Relaxed structures from a DFT study of an adlayer of CH3 on Al-terminated γ-TiAl(110)

They can include metastable forms and reference structures, such as a clean host or a free molecule. Learned potentials proposed many of the starting structures, and made any amorphous part.

A slab (Al48C17H51Ti36), relaxed in rev-vdW-DF2 with the first 48 atoms held:
152
Lattice="12.1905 0 0 -4.0635 11.2331 0 0 0 25" pbc="T T F"
Al 0 1.404 6
Al 4.064 1.404 6
Al 8.127 1.404 6
Al 0 4.212 6
Al 4.064 4.212 6
Al 8.127 4.212 6
Al 0 7.021 6
Al 4.064 7.021 6
Al 8.127 7.021 6
Al 0 9.829 6
Al 4.064 9.829 6
Al 8.127 9.829 6
Ti 2.032 0 7.404
Ti 6.095 0 7.404
Ti 10.159 0 7.404
Ti 2.032 2.808 7.404
Ti 6.095 2.808 7.404
Ti 10.159 2.808 7.404
Ti -2.032 5.617 7.404
Ti 2.032 5.617 7.404
Ti 6.095 5.617 7.404
Ti -2.032 8.425 7.404
Ti 2.032 8.425 7.404
Ti 6.095 8.425 7.404
Al 0 1.404 8.808
Al 4.064 1.404 8.808
Al 8.127 1.404 8.808
Al 0 4.212 8.808
Al 4.064 4.212 8.808
Al 8.127 4.212 8.808
Al 0 7.021 8.808
Al 4.064 7.021 8.808
Al 8.127 7.021 8.808
Al 0 9.829 8.808
Al 4.064 9.829 8.808
Al 8.127 9.829 8.808
Ti 2.032 0 10.212
Ti 6.095 0 10.212
Ti 10.159 0 10.212
Ti 2.032 2.808 10.212
Ti 6.095 2.808 10.212
Ti 10.159 2.808 10.212
Ti -2.032 5.617 10.212
Ti 2.032 5.617 10.212
Ti 6.095 5.617 10.212
Ti -2.032 8.425 10.212
Ti 2.032 8.425 10.212
Ti 6.095 8.425 10.212
Al 8.13 4.2 11.542
Al 0.01 1.371 11.613
Al 8.125 1.404 11.65
Al -0.014 4.206 11.595
Al -0.001 7.036 11.576
Al 8.144 7.022 11.629
Al -0.029 9.844 11.585
Al 4.04 1.426 11.671
Al 4.064 4.235 11.667
Al 4.061 7.01 11.679
Al 4.068 9.818 11.683
Al 8.15 9.815 11.679
Ti 1.946 11.201 12.937
Ti 10.17 0.023 12.97
Ti 1.914 2.781 13.007
Ti 10.214 2.806 12.961
Ti -1.972 5.647 12.965
Ti 1.915 5.643 12.959
Ti -1.937 8.419 13.011
Ti 1.94 8.443 12.979
Ti 6.139 8.36 13.01
Ti 6.13 2.817 13.108
Ti 6.129 5.591 13.057
Ti -2.023 11.22 13.16
Al 8.233 4.182 14.081
Al 3.833 4.22 14.395
Al 8.19 7.02 14.475
Al 4.287 9.837 14.494
H 6.88 0.208 14.647
Al -0.278 1.319 14.564
H 7.221 1.973 14.581
H 2.871 6.264 14.604
Al -0.051 7.03 14.589
C 6.376 1.231 14.738
Al 4.323 1.442 14.73
C 2.096 7.091 14.75
H 2.716 8.067 14.735
Al 0.23 9.827 14.664
H 10.829 3.357 14.758
C 10.084 4.245 14.833
Al 0.647 4.306 14.841
H -1.559 5.269 14.828
H -2.845 10.363 14.824
H 2.474 0.589 14.92
C 1.73 1.478 14.889
H 2.335 2.469 14.866
H -2.432 8.616 14.895
C -1.952 9.662 14.882
Al 7.089 9.82 15.013
C 6.608 4.27 15.227
Al 9.408 1.219 15.253
H 5.998 5.208 15.264
Al 5.51 7.464 15.309
H 5.937 3.451 15.518
H 6.241 1.245 15.827
H 1.903 7.024 15.834
H 9.857 4.192 15.911
H -1.694 9.75 15.949
H 1.554 1.485 15.975
H 7.284 4.391 16.097
C 3.752 4.609 16.366
C 8.422 6.598 16.458
C 3.932 9.942 16.503
C 11.357 1.481 16.615
H 8.885 5.619 16.639
H 3.53 5.659 16.577
C -0.547 7.026 16.556
C 0.728 9.768 16.624
C 3.966 1.486 16.735
H 2.919 4.04 16.781
C 0.588 4.216 16.84
H -1.166 6.162 16.822
H -1.133 7.917 16.809
H 1.314 8.865 16.834
H 3.347 10.831 16.766
C 8.522 1.968 16.919
H 7.463 2.244 16.878
H 4.643 4.332 16.942
H 9.107 7.328 16.902
H 3.362 9.079 16.865
C 7.679 9.752 16.941
H 1.354 10.621 16.905
H 3.32 2.309 17.05
H 11.146 2.481 16.997
H 3.489 0.559 17.08
H 10.665 0.798 17.128
H 0.13 1.179 17.051
H 7.502 6.618 17.052
H 4.862 9.981 17.088
H -3.614 10.357 17.138
H 1.049 3.301 17.238
H 1.165 5.067 17.225
H 0.32 7.021 17.232
H 4.899 1.588 17.315
H 9.073 2.855 17.273
H -0.415 4.295 17.278
C 5.246 7.208 17.27
H 7.897 8.733 17.269
H -0.128 9.757 17.316
H 5.583 6.227 17.628
H 4.196 7.321 17.573
H 6.888 10.134 17.603
H 8.624 1.217 17.719
H 5.819 7.982 17.8

A slab (Al48C17H51Ti36), relaxed in rev-vdW-DF2 with the first 48 atoms held:
152
Lattice="12.1905 0 0 -4.0635 11.2331 0 0 0 25" pbc="T T F"
Al 0 1.404 6
Al 4.064 1.404 6
Al 8.127 1.404 6
Al 0 4.212 6
Al 4.064 4.212 6
Al 8.127 4.212 6
Al 0 7.021 6
Al 4.064 7.021 6
Al 8.127 7.021 6
Al 0 9.829 6
Al 4.064 9.829 6
Al 8.127 9.829 6
Ti 2.032 0 7.404
Ti 6.095 0 7.404
Ti 10.159 0 7.404
Ti 2.032 2.808 7.404
Ti 6.095 2.808 7.404
Ti 10.159 2.808 7.404
Ti -2.032 5.617 7.404
Ti 2.032 5.617 7.404
Ti 6.095 5.617 7.404
Ti -2.032 8.425 7.404
Ti 2.032 8.425 7.404
Ti 6.095 8.425 7.404
Al 0 1.404 8.808
Al 4.064 1.404 8.808
Al 8.127 1.404 8.808
Al 0 4.212 8.808
Al 4.064 4.212 8.808
Al 8.127 4.212 8.808
Al 0 7.021 8.808
Al 4.064 7.021 8.808
Al 8.127 7.021 8.808
Al 0 9.829 8.808
Al 4.064 9.829 8.808
Al 8.127 9.829 8.808
Ti 2.032 0 10.212
Ti 6.095 0 10.212
Ti 10.159 0 10.212
Ti 2.032 2.808 10.212
Ti 6.095 2.808 10.212
Ti 10.159 2.808 10.212
Ti -2.032 5.617 10.212
Ti 2.032 5.617 10.212
Ti 6.095 5.617 10.212
Ti -2.032 8.425 10.212
Ti 2.032 8.425 10.212
Ti 6.095 8.425 10.212
Al 4.06 1.401 11.538
Al 0.01 1.387 11.617
Al 8.149 1.415 11.605
Al -0.012 4.23 11.608
Al 4.066 4.192 11.639
Al 8.15 4.234 11.642
Al 4.061 7.007 11.648
Al 8.105 7.001 11.647
Al -0.004 9.84 11.622
Al 4.066 9.797 11.622
Al 8.116 9.803 11.621
Al -0.025 7.023 11.664
Ti 6.148 0.011 12.984
Ti 1.97 2.8 13.024
Ti 6.2 2.772 13.04
Ti 10.247 2.811 12.968
Ti 2.021 5.596 12.996
Ti 6.055 5.604 13.03
Ti -2.081 8.426 13.014
Ti 2.036 8.417 12.98
Ti -2.05 11.221 12.993
Ti 6.068 11.177 13.005
Ti -2.03 5.613 13.129
Ti 6.074 8.421 13.059
Al 4.089 1.458 14.09
H 10.143 1.386 14.203
H 7.639 3.096 14.233
Al 4.052 4.139 14.501
Al 0.006 9.849 14.475
Al -0.216 1.388 14.574
Al 8.056 1.371 14.604
H 3.059 7.847 14.582
Al 8.236 9.837 14.592
Al 3.959 9.854 14.555
Al 0.186 4.268 14.659
H 2.82 5.993 14.72
Al 7.788 6.938 14.678
C 2.269 7.021 14.735
Al 0.24 7.139 14.714
C 6.101 9.941 14.72
C 5.953 1.289 14.781
H 9.235 4.78 14.815
C -2.338 7.107 14.825
H 5.979 0.135 14.915
H 1.683 0.346 14.875
C 2.274 1.348 14.886
H 1.681 2.358 14.921
C 10.144 4.109 14.895
H -1.562 6.25 14.87
H -1.795 8.13 14.88
H 6.043 8.761 14.916
H 9.691 3.089 14.954
Al 6.738 4.375 15.227
Al 5.062 6.72 15.165
H 5.95 1.577 15.843
H 2.115 7.097 15.822
H 6.097 10.219 15.786
H 10.449 4.249 15.946
H -2.552 7.059 15.903
H 2.551 1.31 15.954
C 0.067 10.408 16.432
C 8.61 1.367 16.52
C 3.956 3.68 16.498
C 3.462 9.737 16.504
C -3.392 9.869 16.537
H 4.386 0.232 16.607
C -0.4 1.46 16.565
C 0.71 4.309 16.61
H 9.292 0.534 16.713
H 3.407 2.748 16.689
C 7.464 7.205 16.706
C -0.171 7.266 16.708
H 2.862 8.844 16.719
H -2.797 10.765 16.746
H 1.356 5.175 16.806
H -2.759 9.006 16.777
H 2.842 10.6 16.776
H 11.254 0.579 16.933
H 9.113 2.28 16.853
H 11.212 2.338 16.873
H 1.295 3.419 16.867
H 6.983 8.161 16.946
H -0.896 10.225 16.923
H 4.92 3.567 17.007
H 3.407 4.466 17.028
H -0.8 8.13 16.953
H 0.823 9.813 16.959
H 0.556 1.499 17.101
C 7.198 4.057 17.134
H -0.689 6.372 17.082
C 4.48 6.812 17.08
H 7.742 1.215 17.175
H 6.869 6.431 17.188
H 3.397 6.745 17.243
H 4.324 9.734 17.187
H 8.255 4.293 17.341
H -0.123 4.359 17.329
H 8.42 7.202 17.257
H 0.748 7.372 17.309
H 7.967 9.871 17.254
H 7.023 3.023 17.45
H 4.928 5.96 17.609
H 4.838 7.726 17.567
H 6.594 4.693 17.794

A slab (Al48C19H57Ti36), relaxed in rev-vdW-DF2 with the first 48 atoms held:
160
Lattice="12.1905 0 0 -4.0635 11.2331 0 0 0 25" pbc="T T F"
Al 0 1.404 6
Al 4.064 1.404 6
Al 8.127 1.404 6
Al 0 4.212 6
Al 4.064 4.212 6
Al 8.127 4.212 6
Al 0 7.021 6
Al 4.064 7.021 6
Al 8.127 7.021 6
Al 0 9.829 6
Al 4.064 9.829 6
Al 8.127 9.829 6
Ti 2.032 0 7.404
Ti 6.095 0 7.404
Ti 10.159 0 7.404
Ti 2.032 2.808 7.404
Ti 6.095 2.808 7.404
Ti 10.159 2.808 7.404
Ti -2.032 5.617 7.404
Ti 2.032 5.617 7.404
Ti 6.095 5.617 7.404
Ti -2.032 8.425 7.404
Ti 2.032 8.425 7.404
Ti 6.095 8.425 7.404
Al 0 1.404 8.808
Al 4.064 1.404 8.808
Al 8.127 1.404 8.808
Al 0 4.212 8.808
Al 4.064 4.212 8.808
Al 8.127 4.212 8.808
Al 0 7.021 8.808
Al 4.064 7.021 8.808
Al 8.127 7.021 8.808
Al 0 9.829 8.808
Al 4.064 9.829 8.808
Al 8.127 9.829 8.808
Ti 2.032 0 10.212
Ti 6.095 0 10.212
Ti 10.159 0 10.212
Ti 2.032 2.808 10.212
Ti 6.095 2.808 10.212
Ti 10.159 2.808 10.212
Ti -2.032 5.617 10.212
Ti 2.032 5.617 10.212
Ti 6.095 5.617 10.212
Ti -2.032 8.425 10.212
Ti 2.032 8.425 10.212
Ti 6.095 8.425 10.212
Al 4.097 1.379 11.613
Al 8.127 1.451 11.622
Al -0.017 4.193 11.591
Al 4.067 4.245 11.592
Al 0.006 7.034 11.574
Al 0.029 9.834 11.593
Al 4.077 9.79 11.63
Al -0.004 1.387 11.679
Al 8.121 4.249 11.685
Al 4.08 7.032 11.671
Al 8.139 7.02 11.691
Al 8.084 9.835 11.694
Ti -1.981 11.214 12.827
Ti 2.064 2.905 12.914
Ti -2.002 8.44 12.902
Ti 6.024 2.816 13.004
Ti 10.128 2.823 12.984
Ti -1.888 5.64 13.004
Ti 1.933 5.642 13.033
Ti 6.047 5.591 13.022
Ti 1.949 8.406 13.007
Ti 2.15 11.206 12.979
Ti 9.972 0.035 13.088
Ti 6.08 8.453 13.184
H 1.983 4.224 14.246
H 0.622 9.301 14.383
Al 0.864 1.392 14.532
Al 3.994 1.466 14.47
Al 4.05 4.188 14.491
H 9.059 3.483 14.589
Al -0.007 4.249 14.594
Al 3.916 7.011 14.636
Al 7.782 1.412 14.668
H 11.126 2.322 14.678
C 9.895 4.247 14.748
H 9.312 5.223 14.725
C 1.87 7.077 14.704
C 1.569 9.861 14.653
H 1.199 10.932 14.684
H 11.239 0.535 14.77
C 10.497 1.382 14.768
C 6.616 6.928 14.8
Al -0.299 7.109 14.754
Al 8.665 7.355 14.785
Al 3.91 9.834 14.841
H 6.041 5.915 14.859
H 5.815 7.729 14.899
H 7.144 9.725 14.933
H 1.806 5.982 15.018
Al -2.564 9.983 15.119
Al 6.635 3.753 15.314
C 6.092 9.8 15.29
H 1.926 7.529 15.7
H 1.697 9.664 15.72
H 10.157 1.452 15.807
H 10.116 4.126 15.818
H 6.79 6.912 15.889
H 6.03 10.726 15.867
H 5.989 9.034 16.068
C 4.004 0.759 16.366
C 3.518 3.933 16.432
H -0.168 10.9 16.44
H 2.792 3.112 16.473
C 0.098 4.052 16.616
C 4.306 6.894 16.631
C 8.152 1.622 16.664
H 4.968 1.017 16.84
H 3.02 4.831 16.818
C 8.834 7.131 16.799
C -0.172 7.39 16.762
C 3.509 9.837 16.841
H 8.718 2.522 16.94
H -0.221 3.021 16.866
H 4.833 5.97 16.881
H 8.736 0.764 17.023
H 3.209 1.205 16.98
H 1.108 4.214 17.005
H 4.905 7.728 17.019
H -0.147 8.471 16.992
H 4.325 3.684 17.137
H -0.588 4.77 17.09
H 9.165 6.115 17.068
H 2.957 8.937 17.148
C -2.939 10.332 17.056
H 2.865 10.691 17.092
C 6.921 4.364 17.177
H 3.371 6.888 17.212
H 0.759 6.956 17.159
H -2.641 7.828 17.24
H 1.13 0.175 17.293
H 7.226 1.626 17.259
H -0.991 6.954 17.338
H 7.881 7.301 17.331
H 7.987 4.383 17.442
H 6.513 5.356 17.406
H 8.275 9.93 17.369
H 4.398 9.898 17.486
H -2.171 9.866 17.695
H 6.437 3.648 17.86
H 11.229 1.061 18.055
C 11.044 1.51 19.046
H 2.237 2.538 19.098
H 9.952 1.569 19.177
H 9.856 4.832 19.198
Al -0.258 3.261 19.324
H 2.141 4.267 19.506
H -0.885 5.783 19.607
C 1.678 3.284 19.689
H 11.428 0.777 19.777
C -1.387 4.815 19.764
H 1.86 3.041 20.75
H -1.671 4.776 20.831

A slab (Al48C19H57Ti36), relaxed in rev-vdW-DF2 with the first 48 atoms held:
160
Lattice="12.1905 0 0 -4.0635 11.2331 0 0 0 25" pbc="T T F"
Al 0 1.404 6
Al 4.064 1.404 6
Al 8.127 1.404 6
Al 0 4.212 6
Al 4.064 4.212 6
Al 8.127 4.212 6
Al 0 7.021 6
Al 4.064 7.021 6
Al 8.127 7.021 6
Al 0 9.829 6
Al 4.064 9.829 6
Al 8.127 9.829 6
Ti 2.032 0 7.404
Ti 6.095 0 7.404
Ti 10.159 0 7.404
Ti 2.032 2.808 7.404
Ti 6.095 2.808 7.404
Ti 10.159 2.808 7.404
Ti -2.032 5.617 7.404
Ti 2.032 5.617 7.404
Ti 6.095 5.617 7.404
Ti -2.032 8.425 7.404
Ti 2.032 8.425 7.404
Ti 6.095 8.425 7.404
Al 0 1.404 8.808
Al 4.064 1.404 8.808
Al 8.127 1.404 8.808
Al 0 4.212 8.808
Al 4.064 4.212 8.808
Al 8.127 4.212 8.808
Al 0 7.021 8.808
Al 4.064 7.021 8.808
Al 8.127 7.021 8.808
Al 0 9.829 8.808
Al 4.064 9.829 8.808
Al 8.127 9.829 8.808
Ti 2.032 0 10.212
Ti 6.095 0 10.212
Ti 10.159 0 10.212
Ti 2.032 2.808 10.212
Ti 6.095 2.808 10.212
Ti 10.159 2.808 10.212
Ti -2.032 5.617 10.212
Ti 2.032 5.617 10.212
Ti 6.095 5.617 10.212
Ti -2.032 8.425 10.212
Ti 2.032 8.425 10.212
Ti 6.095 8.425 10.212
Al 8.179 1.444 11.534
Al -0.012 4.221 11.642
Al 4.063 4.18 11.613
Al 8.132 4.242 11.607
Al 4.062 6.981 11.649
Al 8.132 7.047 11.62
Al 4.096 9.789 11.559
Al 8.093 9.833 11.64
Al -0.026 1.412 11.665
Al 4.059 1.375 11.688
Al -0.007 7.025 11.666
Al -0.014 9.825 11.708
Ti 6.371 0.016 12.885
Ti 6.224 2.766 12.931
Ti 10.082 0.022 12.972
Ti 2.037 2.793 12.976
Ti 10.121 2.875 13.022
Ti 2.097 5.566 12.999
Ti 6.142 5.61 12.983
Ti 2.134 8.446 13.029
Ti 6.091 8.412 12.988
Ti 10.113 5.631 13.086
Ti -2.063 8.421 13.08
Ti -2.198 11.169 13.161
H 4.701 4.679 14.264
Al 3.955 1.33 14.434
Al 0.011 4.173 14.421
Al 8.102 1.424 14.508
H 0.743 7.728 14.501
H 5.273 3.025 14.631
C 5.603 4.102 14.638
H 1.05 6.018 14.624
Al 8.262 7.041 14.587
Al -0.275 9.817 14.635
H 1.413 10.99 14.55
Al 7.731 4.202 14.743
Al 3.691 6.988 14.707
Al 4.297 9.893 14.713
C 2.135 10.087 14.667
H 1.063 0.675 14.824
H 1.192 2.398 14.752
H 9.531 3.118 14.766
C 10.176 4.163 14.815
H 9.541 5.235 14.802
H 5.562 6.126 14.781
C 1.597 7.012 14.752
C 6.224 7.031 14.761
H 5.602 8.031 14.789
H 1.657 9.078 14.821
Al 7.407 9.954 14.78
C 1.867 1.485 14.853
H -2.103 8.755 15.033
C -2.584 9.818 14.975
Al 10.815 1.273 15.179
Al -1.042 6.867 15.248
Al 2.937 4.181 15.265
H -1.927 10.427 15.634
H 5.684 4.298 15.712
H 2.329 10.264 15.73
H 6.456 7.035 15.835
H 1.745 7.093 15.841
H -3.28 9.604 15.823
H 2.126 1.485 15.926
H 10.288 4.143 15.91
H 5.609 0.703 16.349
C 4.784 1.419 16.285
C 0.585 4.235 16.362
C 8.442 1.478 16.544
H 5.226 2.389 16.524
C 8.651 7.143 16.6
C 0.042 9.619 16.634
H 1.084 3.329 16.718
H 1.199 5.093 16.667
C 4.146 6.672 16.662
C 3.932 9.637 16.745
C 7.61 4.343 16.759
H 4.694 5.742 16.85
C 7.111 9.744 16.805
H 8.918 2.381 16.934
H 0.686 8.763 16.875
H 3.154 8.871 16.882
H 8.989 0.623 16.951
H 7.44 1.435 16.999
H -0.3 4.309 17
H 7.034 5.237 17.035
H 9.206 6.273 16.962
H 4.792 7.479 17.018
H 9.184 8.031 16.96
H 0.548 10.495 17.046
H 4.075 1.182 17.091
C 11.434 1.607 17.057
H 7.039 3.476 17.122
H 6.753 8.745 17.079
H 6.328 10.44 17.11
H 0.328 1.488 17.198
C 3.349 3.834 17.215
C -0.683 6.751 17.229
H 7.718 7.119 17.182
H -0.888 9.494 17.207
H 3.51 10.563 17.159
H 8.542 4.373 17.341
H 3.263 6.663 17.319
H 11.154 2.601 17.426
H 4.763 9.361 17.397
H 2.939 2.866 17.534
H 4.409 3.844 17.499
H 0.383 6.741 17.495
H 7.981 9.959 17.451
H 10.947 0.888 17.723
H -1.132 5.846 17.66
H -1.143 7.597 17.747
H 2.845 4.603 17.815

A slab (Al48C19H57Ti36), relaxed in rev-vdW-DF2 with the first 48 atoms held:
160
Lattice="12.1905 0 0 -4.0635 11.2331 0 0 0 25" pbc="T T F"
Al 0 1.404 6
Al 4.064 1.404 6
Al 8.127 1.404 6
Al 0 4.212 6
Al 4.064 4.212 6
Al 8.127 4.212 6
Al 0 7.021 6
Al 4.064 7.021 6
Al 8.127 7.021 6
Al 0 9.829 6
Al 4.064 9.829 6
Al 8.127 9.829 6
Ti 2.032 0 7.404
Ti 6.095 0 7.404
Ti 10.159 0 7.404
Ti 2.032 2.808 7.404
Ti 6.095 2.808 7.404
Ti 10.159 2.808 7.404
Ti -2.032 5.617 7.404
Ti 2.032 5.617 7.404
Ti 6.095 5.617 7.404
Ti -2.032 8.425 7.404
Ti 2.032 8.425 7.404
Ti 6.095 8.425 7.404
Al 0 1.404 8.808
Al 4.064 1.404 8.808
Al 8.127 1.404 8.808
Al 0 4.212 8.808
Al 4.064 4.212 8.808
Al 8.127 4.212 8.808
Al 0 7.021 8.808
Al 4.064 7.021 8.808
Al 8.127 7.021 8.808
Al 0 9.829 8.808
Al 4.064 9.829 8.808
Al 8.127 9.829 8.808
Ti 2.032 0 10.212
Ti 6.095 0 10.212
Ti 10.159 0 10.212
Ti 2.032 2.808 10.212
Ti 6.095 2.808 10.212
Ti 10.159 2.808 10.212
Ti -2.032 5.617 10.212
Ti 2.032 5.617 10.212
Ti 6.095 5.617 10.212
Ti -2.032 8.425 10.212
Ti 2.032 8.425 10.212
Ti 6.095 8.425 10.212
Al 4.045 1.407 11.532
Al 4.069 4.245 11.534
Al 0.053 1.382 11.63
Al 0.032 4.155 11.644
Al -0.037 6.948 11.6
Al -0.025 9.812 11.562
Al 8.101 1.389 11.681
Al 8.125 4.207 11.669
Al 8.164 7.049 11.678
Al 4.075 7.099 11.674
Al 4.056 9.814 11.669
Al 8.152 9.849 11.73
Ti 5.881 0.017 12.95
Ti 5.932 2.85 12.902
Ti 2.21 2.771 12.962
Ti -1.988 5.545 13.037
Ti 2.081 5.578 12.961
Ti 6.031 5.676 12.987
Ti 1.787 8.327 12.975
Ti -1.934 8.438 13.045
Ti 10.042 -0.001 13.05
Ti 10.138 2.774 13.064
Ti -1.863 11.216 13.146
Ti 6.172 8.441 13.242
H 3.243 10.42 14.104
H 2.467 4.197 14.185
H 11.742 0.383 14.276
H -0.405 2.086 14.258
Al 7.786 4.253 14.444
H 7.056 0.884 14.489
Al 0.216 4.206 14.456
C 11.083 1.248 14.553
Al 4.012 1.419 14.551
Al 4.265 4.202 14.56
C 1.753 6.991 14.61
Al 3.905 7.031 14.569
C 2.346 9.916 14.582
Al 8.566 7.077 14.719
H 2.726 8.866 14.667
H 7.708 9.586 14.701
Al 0.096 9.871 14.708
C 6.136 1.454 14.772
H 6.482 2.535 14.797
H 9.638 3.232 14.789
C 10.407 4.229 14.818
H 1.814 5.879 14.848
H 5.845 5.858 14.808
C 6.436 6.888 14.799
Al -0.376 7.106 14.769
H 9.783 5.215 14.87
H 5.656 7.858 14.895
Al 9.078 1.322 15.192
Al 4.995 9.87 15.378
Al -2.499 9.574 15.469
Al 1.709 1.111 15.638
H 1.809 7.338 15.645
C 7.024 9.635 15.571
H 2.346 10.225 15.63
H 11.113 1.305 15.654
H 6.046 1.256 15.852
H 10.558 4.138 15.909
H 6.542 6.863 15.895
H 7.183 10.583 16.096
C 0.985 4.14 16.315
H 7.18 8.808 16.273
H 1.744 3.362 16.444
C 7.591 4.059 16.417
H 1.515 5.083 16.496
C 4.477 4.179 16.56
C 3.789 7.069 16.587
H 7.118 3.114 16.706
C 8.693 6.777 16.746
C 0.529 9.701 16.712
C 3.506 1.356 16.772
H 6.922 4.855 16.753
C -0.41 6.762 16.767
H 4.599 1.374 16.852
H 5.059 3.315 16.89
H 5.039 5.06 16.881
H 3.206 6.196 16.903
H 3.229 7.952 16.915
H 1.191 8.835 16.863
H 8.504 4.154 17.003
H -0.894 5.82 17.046
H 9.278 5.88 16.971
H 1.107 10.587 17.023
C 9.307 1.735 17.142
H 0.254 4.032 17.125
H 3.532 4.186 17.116
C 0.513 1.338 17.249
H -0.204 2.158 17.168
H 0.592 6.755 17.218
H 4.731 7.056 17.152
H 3.235 0.451 17.33
H 9.728 2.735 17.314
H 7.725 6.657 17.257
H -0.968 7.558 17.265
H 9.202 7.588 17.255
C 4.5 9.884 17.322
H 3.177 2.225 17.352
H -0.284 9.594 17.429
H -0.054 0.432 17.495
C -2.588 9.689 17.505
H 10.018 1.024 17.579
H 3.426 9.911 17.559
H 8.373 1.667 17.716
H 4.919 8.991 17.804
H 8.562 9.583 17.843
H 4.955 10.744 17.819
H -2.217 10.629 17.928
H -2.01 8.895 17.995
H 1.145 1.559 18.124

A slab (Al48C19H57Ti36), relaxed in rev-vdW-DF2 with the first 48 atoms held:
160
Lattice="12.1905 0 0 -4.0635 11.2331 0 0 0 25" pbc="T T F"
Al 0 1.404 6
Al 4.064 1.404 6
Al 8.127 1.404 6
Al 0 4.212 6
Al 4.064 4.212 6
Al 8.127 4.212 6
Al 0 7.021 6
Al 4.064 7.021 6
Al 8.127 7.021 6
Al 0 9.829 6
Al 4.064 9.829 6
Al 8.127 9.829 6
Ti 2.032 0 7.404
Ti 6.095 0 7.404
Ti 10.159 0 7.404
Ti 2.032 2.808 7.404
Ti 6.095 2.808 7.404
Ti 10.159 2.808 7.404
Ti -2.032 5.617 7.404
Ti 2.032 5.617 7.404
Ti 6.095 5.617 7.404
Ti -2.032 8.425 7.404
Ti 2.032 8.425 7.404
Ti 6.095 8.425 7.404
Al 0 1.404 8.808
Al 4.064 1.404 8.808
Al 8.127 1.404 8.808
Al 0 4.212 8.808
Al 4.064 4.212 8.808
Al 8.127 4.212 8.808
Al 0 7.021 8.808
Al 4.064 7.021 8.808
Al 8.127 7.021 8.808
Al 0 9.829 8.808
Al 4.064 9.829 8.808
Al 8.127 9.829 8.808
Ti 2.032 0 10.212
Ti 6.095 0 10.212
Ti 10.159 0 10.212
Ti 2.032 2.808 10.212
Ti 6.095 2.808 10.212
Ti 10.159 2.808 10.212
Ti -2.032 5.617 10.212
Ti 2.032 5.617 10.212
Ti 6.095 5.617 10.212
Ti -2.032 8.425 10.212
Ti 2.032 8.425 10.212
Ti 6.095 8.425 10.212
Al 8.049 4.24 11.518
Al 4.006 1.461 11.588
Al 0.06 4.181 11.634
Al 0.078 6.926 11.638
Al 8.023 7.13 11.613
Al 0.032 9.845 11.592
Al 0.091 1.426 11.654
Al 8.134 1.393 11.657
Al 4 4.189 11.661
Al 4.041 7.063 11.655
Al 4.039 9.892 11.674
Al 8.222 9.861 11.704
Ti 10.08 3.041 12.838
Al 9.796 5.725 12.841
Ti 5.987 5.58 12.864
Ti 6.002 8.566 12.947
Ti 5.899 0.134 13.009
Ti 10.256 0.124 13.02
Ti 6.181 2.819 13.028
Ti -1.627 8.374 13.102
Ti 1.954 8.399 13.106
Ti -1.909 11.195 13.139
Ti 1.93 2.985 13.348
Ti 2.077 5.645 13.288
C 7.11 7.023 14.022
Al 3.917 1.516 14.238
H -0.795 2.697 14.246
Ti -0.517 4.792 14.226
H 11.631 1.07 14.395
H 8.116 7.23 14.384
H 7.71 9.083 14.376
H 3.042 10.831 14.445
C 10.766 1.757 14.535
Al 8.093 4.192 14.493
H 2.622 4.307 14.518
Al 4.447 4.283 14.612
H 6.804 6.066 14.569
H 6.497 7.771 14.641
H 2.912 9.088 14.635
H 7.651 10.786 14.639
C -2.046 6.588 14.697
Al 4.441 7.125 14.678
C 7.021 9.877 14.707
Al 0.06 9.978 14.739
C 2.28 10.017 14.667
Al 8.709 1.524 14.752
C 2.447 7.163 14.942
H -1.874 7.706 14.944
Al 4.895 9.969 14.944
C 5.785 1.582 15.06
H 6.362 2.567 15.057
Al 0.438 7.282 15.115
H 2.376 6.076 15.271
H 9.222 6.397 15.259
Al -2.635 9.881 15.364
H 6.444 0.86 15.544
H -1.324 6.146 15.452
H 10.672 1.862 15.624
H 2.142 10.114 15.748
H 10.46 3.924 15.802
H 6.824 9.722 15.787
H 5.1 1.8 15.915
H 2.536 7.624 15.942
Al 1.262 3.938 15.993
Al 1.623 1.244 16.109
C -0.806 4.138 16.382
C 8.062 4.944 16.377
H 7.719 5.984 16.465
C 4.582 3.98 16.581
C 5.214 7.017 16.563
H 5.805 6.111 16.704
C 0.236 10.237 16.747
H 11.212 0.337 16.763
C 8.557 1.837 16.752
H 5.628 3.764 16.837
H 5.87 7.869 16.798
H 4.614 0.038 16.934
H 3.979 3.129 16.907
H 9.029 4.886 16.892
C 4.336 9.921 16.877
H 8.999 2.8 17.032
H -0.655 3.218 16.969
H 7.365 4.343 16.977
H 9.144 7.787 16.955
C -3.134 8.881 17.03
H -1.06 4.92 17.105
C 0.064 7.29 17.087
H 3.8 8.996 17.123
H 3.672 10.757 17.127
C -0.068 0.75 17.21
H 7.542 1.816 17.172
H 4.275 4.836 17.184
H 1.018 9.591 17.168
H 9.145 1.065 17.266
H 4.421 7.004 17.327
H -0.805 7.907 17.334
H 8.017 9.1 17.317
H -0.652 10.071 17.362
H -0.095 6.303 17.519
H 0.926 7.713 17.625
H 5.199 9.98 17.561
H 2.242 5.703 17.687
H -0.367 1.627 17.81
C 1.85 4.678 17.753
H 0.301 0.021 17.946
C 2.676 1.348 17.853
H 3.743 1.584 17.93
H -2.508 9.195 17.88
H 2.527 0.376 18.348
H 2.603 4.07 18.26
H 0.962 4.717 18.403
H 2.13 2.085 18.462
